Relaxed surfaces of Ba2SiS4 (Pnma)

Miller indices refer to the conventional cell with roughly a = 9.0 Å, b = 6.8 Å, c = 12.3 Å. A slab's termination, or an adsorbate's site, needn't be the most stable one. Unless it was free, the lattice is the bulk crystal's, which may come from another functional.

A (001) slab (8 Ba, 16 S and 4 Si atoms), relaxed in r2SCAN:
28
Lattice="6.8019 0 0 0 8.9482 0 0 0 26.0963" pbc="T T F"
Ba 1.7 4.147 8.103
S 0.026 1.559 8.221
S 3.375 1.559 8.221
S 5.101 4.569 8.833
S 1.7 7.144 8.833
Si 5.101 2.437 9.039
Ba 5.101 7.885 9.127
Si 1.7 6.532 10.862
Ba 1.7 1.175 11.036
S 5.101 1.764 11.09
S 1.7 4.435 11.209
S 3.407 7.379 11.778
S 6.796 7.379 11.778
Ba 5.101 4.669 12.113
Ba 5.101 0.195 13.984
S 3.407 2.905 14.319
S 6.796 2.905 14.319
S 1.7 8.909 14.887
S 5.101 6.239 15.006
Ba 1.7 5.649 15.06
Si 1.7 2.058 15.235
Ba 5.101 3.411 16.97
Si 5.101 6.911 17.057
S 5.101 0.095 17.263
S 1.7 2.67 17.263
S 0.026 6.033 17.875
S 3.375 6.033 17.875
Ba 1.7 8.621 17.993
